Relaxed structures: amorphous SiO2/HfO2 with an oxide layer of 50% Ga and 50% Ra

Each slab has the added oxide between SiO2 below and HfO2 above. Learned potentials melted, quenched and relaxed it. DFT then relaxed only its middle, for up to 12 steps.

A slab (Ga4Hf24O106Ra4Si24), relaxed in r2SCAN:
162
Lattice="10.5 0 0 0 10.5 0 0 0 29" pbc="T T F"
O 7.487 4.775 5.087
O 4.785 4.361 5.196
O 6.222 2.207 5.359
O 9.976 4.324 5.52
O 2.153 3.563 5.556
Si 6.265 3.812 5.645
O 9.567 6.902 5.552
O 0.274 1.742 5.846
Si 8.825 5.439 5.85
O 1.538 8.068 5.772
O 9.984 9.557 5.941
O 6.051 10.086 5.919
O 8.296 1.01 6.013
Si 0.625 3.317 6.09
Si 3.409 4.463 6.079
O 2.889 5.972 6.101
O 4.306 8.141 6.176
Si 6.728 1.001 6.343
Si 10.488 8.053 6.29
Si 9.77 0.587 6.434
Si 2.859 7.511 6.541
Si 5.507 8.925 6.922
O 6.395 3.799 7.266
O 8.242 5.737 7.336
O 6.797 7.999 7.36
O 0.604 3.731 7.644
O 3.838 4.085 7.613
O 0.049 7.833 7.942
O 9.853 0.628 8.04
O 6.477 1.127 7.971
O 2.609 7.785 8.124
Si 7.15 6.618 8.153
O 4.895 9.647 8.241
Si 5.287 4.387 8.275
O 5.663 5.964 8.341
Si 10.033 9.431 8.701
O 2.562 10.34 8.689
Si 5.544 0.388 9.038
Si 1.13 3.605 9.193
O 1.866 2.181 9.299
Si 2.388 8.844 9.292
O 4.435 1.429 9.514
O 8.648 9.379 9.504
Si 2.897 1.062 9.724
O 2.195 4.698 9.729
O 7.742 6.712 9.672
O 4.886 4.046 9.809
O 0.718 9.318 9.856
O 10.276 3.488 10.098
O 8.49 1.477 10.153
O 6.377 10.383 10.309
Si 7.959 10.497 10.506
Si 3.617 4.746 10.628
O 3.029 8.443 10.623
O 4.013 6.284 10.907
Si 9.516 2.398 11.016
O 2.662 0.562 11.243
Si 7.711 6.401 11.254
Ga 0.953 10.466 11.413
O 6.757 5.138 11.743
O 0.028 1.426 11.807
O 3.34 3.965 12.005
O 9.023 5.699 12.013
Si 3.582 7.42 12.045
O 8.357 10.171 12.024
O 7.424 7.769 12.075
O 8.603 3.081 12.161
O 10.021 8.185 12.435
O 1.961 7.191 12.494
Si 8.036 4.506 12.607
O 4.323 8.847 12.602
Si 8.531 8.747 12.809
O 1.366 9.714 13.026
Si 0.922 8.098 13.284
Ga 3.255 10.149 13.25
O 4.168 6.517 13.397
Ga 3.278 4.925 13.548
O 3.112 1.368 13.907
O 7.742 4.421 14.19
O 8.286 8.896 14.36
O 1.775 4.714 14.616
O 0.779 7.933 14.843
Ra 5.66 8.376 14.857
O 4.289 4.093 14.973
O 3.105 9.35 14.984
Ra 0.593 0.889 15.213
Ga 4.054 2.192 15.176
O 5.83 2.058 15.548
Hf 6.318 4.09 15.559
O 6.244 6.05 16.046
Ra 9.173 7.039 16.157
Hf 2.317 4.545 16.446
O 2.635 2.386 16.472
Hf 2.39 8.374 16.534
O 1.585 6.434 16.97
O 0.79 9.42 17.092
O 7.103 3.849 17.363
O 4.236 7.623 17.356
O 7.53 8.868 17.548
O 4.045 4.851 17.596
O 3.59 9.994 17.555
O 0.774 4.194 17.765
Ra 7.004 0.993 17.884
Hf 5.587 6.241 17.944
O 0.684 1.212 18.317
Hf 2.812 1.211 18.252
O 4.582 2.157 18.509
O 7.678 6.266 18.476
Hf 0.932 6.282 18.913
O 9.917 7.695 18.917
O 2.07 7.966 19.045
O 8.863 2.628 19.1
Hf 0.534 9.549 19.105
Hf 7.82 4.339 19.19
Hf 4.196 8.905 19.241
Hf 0.318 3.01 19.327
Hf 7.846 8.243 19.306
Hf 3.964 3.803 19.359
O 5.762 7.594 19.474
O 2.331 2.638 19.642
O 5.795 4.808 19.68
O 9.699 5.027 19.733
O 9.186 10.043 19.741
O 5.645 10.202 19.739
O 2.376 5.215 19.803
O 2.418 10.336 19.795
O 0.588 3.77 21.395
O 4.09 3.767 21.394
O 7.585 3.769 21.393
O 0.592 9.02 21.4
O 4.086 9.018 21.393
O 7.587 9.018 21.396
O 0.588 1.048 21.592
O 4.086 1.047 21.592
O 7.587 1.045 21.59
O 0.589 6.298 21.59
O 4.088 6.296 21.588
O 7.588 6.297 21.59
Hf 2.338 5.184 21.876
Hf 5.837 5.184 21.877
Hf 9.337 5.185 21.878
Hf 2.337 10.433 21.881
Hf 5.836 10.434 21.878
Hf 9.337 10.435 21.881
Hf 0.588 2.521 22.98
Hf 4.087 2.521 22.981
Hf 7.586 2.522 22.978
Hf 0.59 7.769 22.982
Hf 4.088 7.77 22.978
Hf 7.588 7.77 22.981
O 2.336 1.374 23.407
O 5.838 1.375 23.403
O 9.337 1.376 23.405
O 2.339 3.816 23.352
O 5.838 3.818 23.354
O 9.335 3.817 23.351
O 2.339 6.623 23.403
O 5.838 6.625 23.402
O 9.339 6.624 23.404
O 2.341 9.065 23.358
O 5.835 9.067 23.353
O 9.337 9.066 23.356

A slab (Ga4Hf24O106Ra4Si24), relaxed in r2SCAN:
162
Lattice="10.5 0 0 0 10.5 0 0 0 29" pbc="T T F"
O 8.751 1.072 5.01
O 0.899 1.515 5.126
O 9.747 3.645 5.217
O 7.981 8.925 5.287
O 6.188 0.344 5.487
O 3.649 1.097 5.541
O 9.071 6.394 5.494
Si 9.928 2.061 5.597
Si 7.746 10.481 5.727
O 7.373 4.471 5.866
Si 8.949 4.845 5.999
Si 2.13 1.106 6.125
Si 8.864 7.868 6.169
O 10.311 8.581 6.248
Si 5.07 1.144 6.34
O 5.533 2.681 6.506
O 1.906 10.106 6.702
Si 6.373 3.944 7.016
O 9.815 1.931 7.226
O 8.029 0.079 7.333
O 2.064 2.247 7.258
O 5.334 5.141 7.357
Si 0.784 9.171 7.385
O 9.45 4.824 7.556
O 8.181 7.773 7.654
O 4.922 0.519 7.84
O 1.421 7.861 8.07
Si 9.256 0.728 8.165
O 7.304 3.575 8.31
O 10.433 10.126 8.397
O 3.167 4.187 8.507
Si 4.35 5.271 8.626
Si 2.384 2.801 8.722
O 3.718 6.763 8.705
Si 8.489 4.581 8.876
Si 7.492 7.506 9.069
Si 2.417 7.504 9.25
O 7.681 5.927 9.345
Si 4.851 1.048 9.379
O 5.944 8.015 9.361
O 3.451 1.839 9.523
O 8.768 1.287 9.579
O 1.12 3.116 9.622
O 6.195 1.806 9.851
O 3.178 8.757 9.913
O 8.413 8.411 10.004
O 9.33 4.046 10.133
O 4.929 4.941 10.153
O 1.546 6.681 10.29
Si 4.773 8.736 10.266
O 4.965 10.31 10.395
Si 7.548 1.372 10.642
Si 0.205 3.555 10.892
O 7.558 10.43 11.42
Si 8.277 8.986 11.484
O 7.774 2.485 11.773
O 0.719 4.84 11.784
Si 4.649 4.912 11.777
Si 1.691 6.119 11.794
O 4.85 8.17 11.791
O 0.252 2.326 11.907
O 9.756 8.889 12.034
O 3.23 5.703 12.083
O 5.849 5.826 12.442
O 7.406 7.989 12.406
O 4.668 3.567 12.63
Si 5.956 7.403 12.719
O 1.318 7.358 12.808
Si 0.211 8.528 13.264
Si 7.774 2.261 13.383
O 0.936 9.949 13.511
Hf 0.779 1.576 13.705
O 2.897 1.55 13.694
O 6.345 1.597 13.848
O 9.072 1.372 13.857
Ga 4.586 2.268 13.952
Ra 3.345 9.365 14.069
O 7.934 3.684 14.169
O 5.561 7.682 14.24
O 9.998 7.939 14.565
O 0.528 3.382 14.675
Ga 9.399 3.89 15.286
O 1.088 0.969 15.737
Ra 6.266 5.149 15.763
O 4.574 2.564 15.889
O 9.056 5.544 15.936
Ga 5.837 8.495 15.909
O 5.258 10.216 15.883
Ra 8.071 0.417 16.078
O 7.537 8.024 16.253
Hf 9.38 7.447 16.381
Ra 2.087 3.308 16.737
O 4.658 7.408 16.726
O 1.931 8.428 16.847
O 8.982 2.919 16.864
O 9.879 9.312 17.001
Ga 4.853 1.091 17.075
Hf 1.077 10.232 17.204
O 3.164 0.722 18.002
O 6.382 1.28 18.146
O 10.352 6.735 18.265
O 10.374 0.998 18.392
O 3.124 5.95 18.415
O 6.374 6.007 18.387
Hf 1.762 7.522 18.591
Hf 4.999 7.503 18.639
Hf 9.384 2.712 18.741
O 5.934 9.165 18.825
O 0.41 3.916 19.117
O 1.079 9.333 19.311
O 3.384 8.524 19.484
O 8.332 4.161 19.604
Hf 6.699 0.177 19.818
O 4.918 3.897 19.881
Hf 9.985 5.586 19.921
O 8.361 9.461 19.859
Hf 3.05 0.008 19.964
Hf 6.636 5.06 20.048
Hf 3.392 5.031 20.139
Hf 10.014 10.38 20.078
O 8.508 1.465 20.34
O 4.816 0.843 20.501
O 1.381 6.338 20.468
O 4.826 6.405 20.523
O 1.446 1.095 20.572
O 8.28 6.446 20.568
O 3.112 0 22.15
O 10.11 0.005 22.152
O 3.11 5.248 22.154
O 6.611 5.249 22.152
O 10.118 5.255 22.157
O 6.616 10.498 22.15
O 3.113 2.526 22.347
O 6.615 2.525 22.346
O 10.113 2.533 22.343
O 3.113 7.774 22.349
O 6.615 7.775 22.347
O 10.115 7.781 22.346
Hf 1.361 1.414 22.632
Hf 4.863 1.412 22.634
Hf 8.365 1.413 22.636
Hf 1.363 6.662 22.641
Hf 4.863 6.661 22.637
Hf 8.365 6.664 22.636
Hf 3.112 3.997 23.738
Hf 6.614 3.997 23.736
Hf 10.114 3.998 23.738
Hf 3.114 9.248 23.734
Hf 6.615 9.248 23.735
Hf 10.114 9.251 23.736
O 1.362 0.043 24.105
O 4.863 0.041 24.107
O 8.362 0.041 24.111
O 1.363 5.292 24.117
O 4.862 5.29 24.11
O 8.361 5.29 24.108
O 1.361 2.849 24.162
O 4.864 2.849 24.16
O 8.365 2.849 24.163
O 1.363 8.102 24.165
O 4.864 8.1 24.161
O 8.365 8.1 24.163

A slab (Ga4Hf24O106Ra4Si24), relaxed in r2SCAN:
162
Lattice="10.5 0 0 0 10.5 0 0 0 30" pbc="T T F"
O 8.5 3.417 5.176
O 6.526 1.433 5.695
Si 7.221 2.867 6.096
O 3.839 0.305 6.264
O 5.876 3.805 6.309
Si 9.366 3.855 6.566
Si 5.399 0.698 6.661
O 9.153 5.465 6.718
O 0.466 3.497 6.786
O 6.089 9.77 6.929
O 1.533 9.385 7.115
Si 2.679 0.043 7.412
O 8.234 2.994 7.448
O 3.312 3.668 7.409
O 7.688 7.738 7.506
O 1.906 1.447 7.644
Si 4.943 3.433 7.62
Si 1.785 3.06 7.711
Si 8.811 6.591 7.839
O 5.182 1.82 7.851
O 10.291 7.312 8.031
Si 6.584 8.789 8.096
Si 1.046 8.331 8.294
O 2.461 7.602 8.738
O 5.242 8.067 8.719
O 5.672 4.279 8.799
O 3.459 9.999 8.758
O 8.081 5.749 9.037
O 7.314 9.8 9.145
O 1.367 3.552 9.207
Si 3.756 8.474 9.29
O 0.505 9.265 9.508
Si 6.752 5.002 9.803
Si 1.77 4.662 10.353
O 3.219 5.393 10.369
O 0.511 5.695 10.436
O 5.791 6.037 10.666
Si 7.632 10.274 10.661
O 7.248 1.339 10.797
O 7.211 3.849 10.843
O 3.891 7.978 10.813
Si 10.382 9.154 10.979
O 9.198 10.237 11.03
O 9.601 2.909 11.165
Si 4.266 6.404 11.155
O 9.731 7.716 11.276
Si 8.029 2.614 11.532
O 1.683 3.808 11.704
Si 10.171 6.242 11.711
O 6.845 9.317 11.724
O 1.082 1.408 11.871
Si 0.439 2.846 12.064
O 8.746 5.552 12.108
O 0.965 9.368 12.132
O 4.056 6.355 12.746
Si 1.188 0.238 12.971
O 7.933 2.254 13.097
O 0.591 6.005 13.059
Si 6.873 8.814 13.287
Ra 5.214 1.575 13.393
O 2.695 0.199 13.545
Si 8.004 5.853 13.541
O 0.115 3.372 13.609
O 7.733 7.463 13.605
O 5.339 8.494 13.682
O 6.686 4.992 13.789
O 0.063 0.485 14.1
Si 4.249 7.313 14.076
Si 0.142 4.957 14.235
O 7.391 10.024 14.203
O 4.518 3.64 14.645
O 9.144 5.449 14.648
O 2.971 8.088 14.631
Hf 8.599 1.062 14.96
Si 5.56 4.782 15.018
O 4.957 6.324 15.166
Hf 2.498 9.929 15.443
O 1.041 4.627 15.531
Ga 0.8 2.74 15.585
O 2.007 1.483 15.872
O 7.099 1.887 15.902
O 9.564 2.622 16.153
O 6.294 4.376 16.392
O 9.181 10.376 16.462
O 4.053 9.912 16.616
O 1.432 9.031 16.885
Ra 7.202 8.363 16.999
Hf 7.842 3.372 17.265
Ra 4.299 2.298 17.379
O 8.293 5.536 17.559
Ga 3.154 8.693 17.782
O 3.776 7.022 17.924
Hf 0.052 10.429 17.924
Ra 0.613 6.034 18.232
O 1.81 0.81 18.506
O 6.829 2.225 18.694
O 9.83 8.824 18.74
O 2.865 4.631 19.023
O 9.126 3.773 19.076
O 5.941 4.505 19.138
O 6.384 9.925 19.058
O 9.472 1.022 19.296
Hf 4.477 5.9 19.418
O 6.347 7.111 19.436
Hf 7.788 5.586 19.474
O 2.767 9.14 19.47
Ga 7.657 0.656 19.648
O 3.932 2.088 20.232
Hf 2.517 0.5 20.33
O 9.031 6.771 20.288
O 1.029 7.253 20.628
Hf 5.918 8.764 20.65
O 1.164 2.024 20.713
Hf 9.713 2.781 20.703
Hf 6.098 3.117 20.667
Hf 2.508 3.611 20.715
Hf 9.887 8.46 20.723
O 4.255 7.28 20.86
Ga 2.587 8.041 20.997
O 7.73 1.89 21.07
O 0.681 4.413 21.125
O 7.874 9.54 21.11
O 4.373 4.532 21.195
O 7.624 4.45 21.181
O 0.936 9.877 21.211
O 4.352 9.976 21.221
O 2.577 3.326 22.822
O 6.073 3.33 22.825
O 9.579 3.334 22.82
O 2.578 8.578 22.813
O 6.078 8.582 22.817
O 9.578 8.583 22.821
O 2.579 0.605 23.015
O 6.08 0.609 23.01
O 9.579 0.61 23.007
O 2.578 5.852 23.009
O 6.079 5.856 23.012
O 9.577 5.861 23.018
Hf 0.825 4.741 23.304
Hf 4.328 4.737 23.303
Hf 7.829 4.744 23.305
Hf 0.828 9.992 23.299
Hf 4.33 9.991 23.299
Hf 7.829 9.993 23.3
Hf 2.579 2.075 24.406
Hf 6.079 2.075 24.405
Hf 9.58 2.077 24.402
Hf 2.579 7.325 24.397
Hf 6.079 7.328 24.4
Hf 9.579 7.33 24.406
O 0.827 0.927 24.828
O 4.331 0.928 24.827
O 7.83 0.927 24.828
O 0.825 3.369 24.778
O 4.324 3.37 24.782
O 7.83 3.369 24.776
O 0.83 6.179 24.829
O 4.328 6.179 24.823
O 7.826 6.18 24.834
O 0.831 8.62 24.772
O 4.327 8.62 24.771
O 7.828 8.622 24.773

A slab (Ga4Hf24O106Ra4Si24), relaxed in r2SCAN:
162
Lattice="10.5 0 0 0 10.5 0 0 0 29" pbc="T T F"
O 8.848 3.365 5.142
O 1.021 2.878 5.163
O 9.662 0.844 5.293
O 3.728 3.622 5.328
O 1.872 5.429 5.349
O 8.934 8.699 5.29
O 8.555 5.945 5.372
O 5.6 1.878 5.631
O 6.349 4.383 5.624
Si 10.038 2.383 5.682
Si 2.183 3.877 5.758
Si 7.954 4.515 5.889
O 3.03 7.819 5.977
Si 8.817 10.15 6.025
Si 5.149 3.364 6.076
Si 9.135 7.288 6.091
O 4.617 9.996 6.145
O 7.244 10.468 6.141
Si 1.817 6.752 6.305
O 0.26 7.228 6.269
Si 5.798 0.552 6.521
Si 4.233 8.568 6.811
O 5.679 7.827 7.007
O 10.024 2.492 7.31
O 2.139 3.711 7.379
O 8.171 4.303 7.504
O 8.223 7.359 7.45
O 9.385 9.998 7.526
O 4.959 3.397 7.704
O 2.187 6.271 7.816
O 5.723 0.973 8.103
Si 6.803 7.678 8.176
Si 9.48 3.697 8.252
O 3.749 8.803 8.326
O 1.15 9.013 8.323
O 0.044 4.913 8.355
Si 1.66 4.864 8.411
Si 10.202 9.527 8.807
Si 5.218 2.336 8.88
O 6.869 9.015 9.125
O 6.433 6.449 9.177
Si 2.448 8.764 9.273
O 9.574 8.252 9.525
O 3.891 2.325 9.843
O 6.39 2.903 9.85
O 9.156 3.269 9.768
O 2.352 4.548 9.828
O 10.308 0.199 9.886
O 1.322 2.219 10.178
O 2.157 7.527 10.297
O 2.771 10.014 10.297
Si 2.638 3.116 10.547
Si 6.665 9.237 10.717
Si 6.546 6.434 10.802
O 5.851 0.121 10.97
Si 0.467 1.134 10.967
Ga 9.22 7.803 11.206
Si 6.325 3.544 11.335
O 5.799 5.079 11.34
O 8.063 6.42 11.329
O 5.9 7.891 11.281
Si 9.293 3.353 11.38
O 8.076 9.399 11.567
O 9.664 1.743 11.777
Si 1.77 7.415 11.89
Si 2.681 10.089 11.901
O 7.804 3.486 12.006
O 10.372 4.317 11.996
O 2.647 3.279 12.146
O 1.292 0.414 12.177
O 5.421 2.526 12.223
O 0.21 7.751 12.209
Si 5.398 0.911 12.322
O 3.878 0.427 12.61
O 2.214 6.101 12.64
O 2.611 8.656 12.606
Ga 1.461 4.484 12.951
Hf 8.408 0.406 13.196
O 6.425 0.485 13.492
O 9.139 1.706 14.479
O 8.789 9.588 14.45
O 1.048 4.328 14.71
Ra 2.552 1.395 14.955
Ra 0.541 7.581 15.31
O 0.815 10.082 15.525
Ra 6.248 8.888 15.786
Ra 8.867 4.081 15.914
Hf 9.713 0.503 15.992
O 8.715 6.609 16.222
Ga 1.945 4.711 16.319
O 3.934 10.245 16.334
O 3.166 3.365 16.484
O 2.836 6.296 16.544
O 8.116 0.058 17.094
O 0.031 1.557 17.504
O 0.471 4.928 17.499
O 5.226 1.394 18.076
O 5.195 4.841 18.111
O 7.312 8.235 18.051
O 4.585 8.254 18.134
O 9.979 8.384 18.069
O 8.019 4.796 18.208
Hf 8.625 6.686 18.209
Hf 4.009 3.088 18.288
Hf 3.751 10.286 18.257
Hf 3.725 6.346 18.37
Ga 8.616 9.663 18.608
O 2.669 1.621 18.785
O 1.903 9.777 18.919
O 2.745 4.496 19.05
Hf 0.765 1.293 19.323
O 2.01 6.864 19.305
Hf 0.857 4.916 19.495
Hf 6.591 4.653 19.647
Hf 0.763 8.339 19.622
Hf 6.038 8.241 19.669
Hf 6.367 1.335 19.759
O 7.534 2.854 19.803
O 7.294 6.583 19.885
O 7.325 10.04 19.858
O 0.105 3.09 19.954
O 10.046 6.508 19.963
O 10.028 10.182 19.976
O 4.976 3.061 20.131
O 4.756 6.62 20.15
O 4.794 10.064 20.078
O 0.763 1.328 21.729
O 6.016 1.331 21.748
O 0.764 4.823 21.733
O 6.014 4.83 21.747
O 0.764 8.329 21.73
O 6.016 8.325 21.747
O 3.488 1.327 21.935
O 8.735 1.324 21.932
O 3.489 4.824 21.938
O 8.734 4.826 21.926
O 3.49 8.329 21.937
O 8.735 8.324 21.923
Hf 4.606 3.075 22.234
Hf 9.852 3.076 22.21
Hf 4.607 6.577 22.231
Hf 9.854 6.575 22.21
Hf 4.604 10.078 22.23
Hf 9.852 10.075 22.209
Hf 2.011 1.325 23.319
Hf 7.271 1.323 23.33
Hf 2.015 4.822 23.32
Hf 7.271 4.825 23.327
Hf 2.015 8.326 23.318
Hf 7.273 8.322 23.325
O 0.721 3.075 23.685
O 5.977 3.079 23.707
O 8.419 3.076 23.743
O 0.722 6.576 23.685
O 3.162 6.575 23.747
O 5.975 6.577 23.707
O 8.42 6.575 23.741
O 0.719 10.081 23.684
O 5.975 10.078 23.702
O 8.419 10.069 23.744
O 3.163 3.073 23.755
O 3.16 10.076 23.751

A slab (Ga4Hf24O106Ra4Si24), relaxed in r2SCAN:
162
Lattice="10.5 0 0 0 10.5 0 0 0 30" pbc="T T F"
O 0.058 4.29 5.459
O 0.013 8.662 5.451
O 8.322 10.027 5.529
O 9.067 2.102 5.567
O 1.52 6.485 5.701
O 8.272 7.332 5.724
O 6.614 1.457 5.848
O 2.605 4.09 5.824
O 2.578 8.879 5.79
O 8.034 4.657 5.921
Si 9.26 3.594 6.127
Si 9.034 8.709 6.1
Si 8.101 0.973 6.203
Si 1.323 4.971 6.198
Si 1.286 8.006 6.179
O 4.821 10.1 6.214
O 4.25 2.17 6.308
O 4.728 7.453 6.345
O 4.949 4.838 6.646
Si 3.943 8.838 6.64
Si 5.319 1.043 6.704
Si 3.852 3.66 6.736
Si 8.076 6.075 6.728
Si 5.199 6.271 7.35
O 6.773 6.34 7.612
O 9.481 3.463 7.745
O 9.126 8.83 7.724
O 8.233 0.871 7.826
O 1.112 4.947 7.826
O 9.29 6.03 7.809
O 1.049 8.034 7.791
O 3.565 8.89 8.219
O 5.707 0.946 8.294
O 3.523 3.583 8.296
Si 10.117 4.784 8.448
Si 10.39 8.672 8.727
O 4.507 6.543 8.798
Si 7.152 0.854 9.045
O 1.491 1.993 9.073
O 0.372 10.154 9.167
Si 3.675 7.787 9.385
Si 2.702 3.041 9.535
O 10.14 4.754 10.021
O 10.131 7.803 10.038
Si 0.864 0.847 10.091
O 7.677 2.003 10.083
O 2.418 7.08 10.142
O 6.751 10.09 10.092
O 3.781 2.197 10.448
O 2.476 4.355 10.463
O 7.484 5.297 10.542
O 4.486 8.64 10.45
O 10.161 1.448 10.974
O 2.082 0.364 11.093
Si 8.931 5.052 11.104
Si 2.691 5.805 11.141
Si 5.63 9.522 11.13
Si 8.708 2.021 11.435
Si 3.414 1.125 11.623
O 4.288 6.102 11.6
Si 9.726 7.837 11.64
Ra 5.942 3.763 11.739
O 4.783 0.262 11.838
O 8.874 3.591 11.898
O 8.509 8.788 11.895
O 9.486 6.251 12.053
O 5.906 8.445 12.382
O 1.842 5.784 12.49
O 7.963 1.311 12.625
O 0.455 8.383 12.597
Si 4.813 7.224 12.719
O 3.079 1.899 12.997
Ga 1.726 7.369 13.335
O 3.512 7.997 13.32
O 5.531 6.241 13.804
Ra 8.12 9.763 14.068
Ga 3.549 2.929 14.394
O 5.386 3.307 14.567
O 3.143 4.565 15.163
O 1.566 7.581 15.173
Hf 5.046 5.273 15.464
Ra 3.493 9.6 15.492
O 9.44 7.686 15.734
O 3.48 1.807 15.889
O 6.45 0.773 16.327
Ga 5.264 2.198 16.327
Si 0.458 7.95 16.251
O 4.234 6.975 16.438
O 6.713 6.235 16.476
O 0.665 9.5 16.723
O 5.705 3.869 17.031
Ra 1.343 3.741 17.074
Hf 8.371 6.918 17.23
O 7.183 8.579 17.453
O 0.508 6.979 17.606
Hf 5.474 7.413 17.829
O 8.564 4.996 18.121
O 4.987 9.449 18.117
Hf 6.695 0.153 18.183
O 0.426 1.456 18.196
O 4.91 1.697 18.333
Ga 1.033 10.287 18.374
O 2.803 5.384 18.496
Hf 6.909 3.945 18.644
O 7.77 2.079 18.684
O 2.377 9.07 18.735
O 5.843 5.749 19.002
Hf 1.972 7.076 19.104
O 8.508 10.177 19.093
O 8.542 7.218 19.261
O 4.136 7.446 19.529
O 10.236 3.624 19.636
Hf 9.574 1.72 19.696
Hf 4.057 9.448 19.945
Hf 4.38 1.974 20.147
Hf 4.113 5.244 20.062
Hf 9.322 5.384 20.123
Hf 9.414 8.773 20.169
O 0.345 10.185 20.175
O 5.529 3.606 20.273
O 5.705 0.256 20.37
O 2.896 0.646 20.386
O 0.324 7.205 20.369
O 2.976 3.519 20.587
O 7.805 4.152 20.667
O 2.554 6.267 20.938
O 8.425 1.277 21.478
O 0.445 1.841 21.672
O 0.139 5.059 21.831
O 3.278 9.166 21.79
O 8.425 6.167 21.88
O 8.597 8.998 21.936
O 5.008 5.381 21.997
O 5.913 8.755 22.078
Hf 1.516 3.55 22.242
Hf 6.942 0.101 22.345
Hf 1.801 0.204 22.278
Hf 6.5 3.862 22.263
O 5.805 1.941 22.418
Hf 1.408 6.811 22.5
O 0.95 8.78 22.614
O 2.829 2.1 22.769
Hf 7.079 7.284 23.025
Hf 9.499 1.786 23.188
O 2.444 5.006 23.248
O 8.133 3.281 23.31
Hf 9.288 5.094 23.405
Hf 4.287 8.921 23.481
Hf 9.672 9.064 23.647
O 7.01 5.357 23.712
O 2.991 7.334 23.707
O 0.32 0.336 23.798
O 0.096 3.474 23.831
Hf 4.298 5.594 23.811
O 8.322 0.242 23.854
Hf 4.415 1.691 23.851
O 10.371 6.754 23.891
O 5.606 0.002 23.971
O 3.093 10.483 24.011
O 5.376 7.307 24.244
O 4.745 3.641 24.326
O 8.139 8.042 24.418

A slab (Ga4Hf24O106Ra4Si24), relaxed in r2SCAN:
162
Lattice="10.5 0 0 0 10.5 0 0 0 29" pbc="T T F"
O 4.976 3.59 5.166
O 7.311 4.863 5.217
O 5.118 6.359 5.226
O 6.064 8.851 5.278
O 5.819 0.955 5.367
O 8.28 0.032 5.498
O 0.345 1.408 5.544
O 8.697 2.614 5.472
O 3.318 1.573 5.644
Si 5.746 4.946 5.682
Si 4.845 2.131 5.918
O 3.46 8.271 5.881
Si 6.719 10.214 5.903
Si 9.296 1.217 6.048
Si 8.514 4.124 6.029
O 9.864 5.05 5.975
Si 5.002 7.804 5.955
Si 1.825 1.175 6.222
O 1.703 10.051 6.227
O 1.164 7.209 6.433
Si 2.095 8.552 6.708
Si 0.31 5.913 7.007
O 5.679 4.941 7.315
O 5.481 2.404 7.428
O 1.847 2.175 7.51
O 7.958 3.794 7.526
O 6.62 9.999 7.54
O 5.318 7.782 7.555
O 9.252 0.925 7.677
O 1.253 4.799 7.739
Si 6.4 3.652 7.999
O 9.771 6.56 8.032
O 2.117 8.838 8.306
Si 1.799 3.466 8.488
Si 5.643 9.071 8.489
O 8.858 8.914 8.706
O 4.357 10.012 8.807
Si 8.931 0.013 8.999
O 3.17 3.703 9.314
Si 9.349 7.481 9.31
Si 2.903 9.683 9.48
O 0.693 2.902 9.556
O 6.46 3.752 9.591
O 8.055 6.642 9.787
O 5.96 8.247 9.83
O 7.574 0.208 9.949
O 2.056 0.489 9.94
O 10.107 0.447 9.991
Si 0.8 1.499 10.381
Si 6.888 7.248 10.697
O 10.211 7.774 10.667
O 3.36 8.845 10.799
Si 3.213 3.732 10.957
Si 6.203 4.227 11.105
O 6.262 5.871 11.314
Si 7.153 10.051 11.386
O 2.412 2.399 11.513
O 4.739 3.669 11.501
O 2.555 5.089 11.463
O 7.526 8.456 11.64
O 5.57 10.245 11.647
O 10.462 1.989 11.855
Si 4.367 9.194 12.033
O 7.238 3.463 12.107
Si 10.485 7.874 12.308
Ga 8.679 2.254 12.409
O 1.14 9.044 12.417
O 7.98 0.466 12.494
O 5.013 7.894 12.717
O 0.355 6.395 12.807
Ga 1.399 2.337 13.06
Ga 1.85 5.449 13.067
O 3.484 9.999 13.14
O 9.437 8.366 13.447
Si 1.921 9.805 13.602
O 1.489 0.815 14.008
O 1.458 3.854 13.981
O 8.589 2.777 14.131
O 5.596 5.183 14.188
Hf 6.006 7.2 14.332
Ga 7.539 0.226 14.352
O 2.764 6.272 14.425
O 6.185 1.384 14.542
Hf 6.567 3.347 14.543
O 6.945 9.01 14.68
O 1.968 8.989 14.987
O 7.77 6.616 15.198
O 9.075 0.005 15.365
Hf 8.882 8.209 15.35
O 4.689 3.255 15.682
Hf 4.029 5.097 15.672
Ra 10.003 4.282 15.768
O 4.719 7.175 15.844
Ra 3.99 0.564 15.86
Hf 1.944 7.322 16.084
O 10.489 7.169 16.184
O 7.322 3.773 16.284
O 2.326 5.391 16.763
Hf 9.619 0.262 17.257
O 8.581 8.932 17.434
O 5.479 9.307 17.474
O 1.114 10.478 17.455
O 9.911 2.23 17.561
O 5.068 5.296 17.56
O 2.876 8.003 17.801
O 5.42 1.737 17.854
Hf 6.154 3.581 17.92
Hf 4.978 7.37 17.952
O 2.499 2.05 18.592
O 8.213 0.66 18.739
Hf 6.916 9.582 18.727
Si 1.583 0.713 18.831
O 7.802 3.731 19.032
Ra 9.013 6.304 19.023
O 6.701 7.612 19.047
Ra 2.54 4.754 19.359
Hf 4.333 1.572 19.494
Hf 9.227 2.395 19.461
O 2.792 10.348 19.553
O 0.267 0.658 19.784
O 5.074 3.423 19.813
O 4.184 7.166 19.794
Hf 2.605 8.344 19.858
O 5.595 0.08 20.006
O 0.096 3.705 19.986
O 0.973 7.231 19.951
O 4.06 1.91 21.612
O 9.311 1.906 21.611
O 4.063 5.403 21.607
O 9.31 5.408 21.607
O 4.06 8.919 21.604
O 9.309 8.918 21.603
O 1.336 1.908 21.81
O 6.586 1.905 21.801
O 1.333 5.405 21.804
O 6.584 5.401 21.808
O 1.333 8.909 21.8
O 6.582 8.904 21.804
Hf 0.217 0.158 22.095
Hf 5.467 0.155 22.093
Hf 0.219 3.655 22.099
Hf 5.467 3.651 22.098
Hf 0.22 7.158 22.091
Hf 5.473 7.153 22.094
Hf 2.804 1.906 23.198
Hf 8.051 1.902 23.193
Hf 2.805 5.405 23.189
Hf 8.055 5.402 23.192
Hf 2.804 8.91 23.188
Hf 8.056 8.907 23.189
O 1.651 0.155 23.622
O 4.093 0.158 23.566
O 6.9 0.155 23.619
O 9.342 0.154 23.568
O 1.655 3.659 23.624
O 4.095 3.657 23.57
O 6.903 3.651 23.623
O 9.343 3.657 23.567
O 1.658 7.158 23.613
O 4.097 7.159 23.559
O 6.908 7.153 23.619
O 9.347 7.159 23.56
